Relaxed surfaces of ZnAs2O4 (P21/c)

Miller indices refer to the conventional cell with roughly a = 4.5 Å, b = 5.0 Å, c = 17.6 Å, beta = 90.8°. A slab's termination, or an adsorbate's site, needn't be the most stable one. Unless it was free, the lattice is the bulk crystal's, which may come from another functional.

A (001) slab (8 As, 16 O and 4 Zn atoms), relaxed in r2SCAN+rVV10:
28
Lattice="4.5423 0 0 0 4.9949 0 0 0 28.5234" pbc="T T F"
O 1.633 4.343 7.019
O 3.896 0.611 7.094
As 4.438 3.879 7.114
As 2.157 1.075 7.165
O 2.063 1.196 8.916
O 4.297 3.662 8.861
Zn 0.899 2.441 9.873
Zn 3.215 4.935 9.917
O 4.353 1.172 10.924
O 2.056 3.686 10.877
As 1.973 3.583 12.632
As 4.235 1.368 12.677
O 0.237 3.098 12.716
O 2.501 1.853 12.798
O 1.458 3.142 15.726
O 3.723 1.897 15.807
As 4.267 3.627 15.847
As 1.986 1.412 15.892
O 1.904 1.308 17.646
O 4.149 3.823 17.599
Zn 0.744 0.06 18.607
Zn 3.061 2.554 18.651
O 1.897 3.799 19.608
O 4.205 1.333 19.662
As 4.064 1.116 21.41
As 1.803 3.919 21.358
O 0.064 4.384 21.43
O 2.327 0.652 21.504

A (001) slab (16 As, 32 O and 8 Zn atoms), relaxed in r2SCAN+rVV10 with the first 28 atoms held:
56
Lattice="4.5423 0 0 0 4.9949 0 0 0 46.0566" pbc="T T F"
O 1.46 3.142 15.737
O 3.724 1.898 15.82
As 1.989 1.415 15.908
As 4.271 3.626 15.864
O 4.157 3.818 17.616
O 1.905 1.313 17.661
Zn 0.751 0.059 18.621
Zn 3.063 2.556 18.669
O 1.909 3.81 19.629
O 4.2 1.321 19.674
As 4.085 1.128 21.426
As 1.825 3.912 21.383
O 0.09 4.396 21.47
O 2.354 0.645 21.553
O 1.314 4.35 24.503
O 3.578 0.599 24.586
As 4.125 3.866 24.63
As 1.843 1.083 24.674
O 1.76 1.184 26.428
O 4.011 3.674 26.383
Zn 0.605 2.439 27.388
Zn 2.917 4.936 27.436
O 4.054 1.177 28.441
O 1.763 3.682 28.395
As 1.679 3.58 30.149
As 3.94 1.369 30.193
O 4.486 3.097 30.237
O 2.208 1.853 30.32
O 1.633 4.343 7.019
O 3.896 0.611 7.094
As 4.438 3.879 7.114
As 2.157 1.075 7.165
O 2.063 1.196 8.916
O 4.297 3.662 8.861
Zn 0.899 2.441 9.873
Zn 3.215 4.935 9.917
O 4.353 1.172 10.924
O 2.056 3.686 10.877
As 1.973 3.583 12.632
As 4.235 1.368 12.677
O 0.237 3.098 12.716
O 2.501 1.853 12.798
O 3.431 1.897 33.34
O 1.167 3.142 33.259
As 1.695 1.412 33.425
As 3.976 3.627 33.38
O 3.857 3.823 35.132
O 1.612 1.308 35.179
Zn 0.453 0.06 36.14
Zn 2.77 2.554 36.184
O 1.605 3.799 37.141
O 3.914 1.333 37.195
As 3.772 1.116 38.943
As 1.512 3.919 38.892
O 2.035 0.652 39.037
O 4.315 4.384 38.963
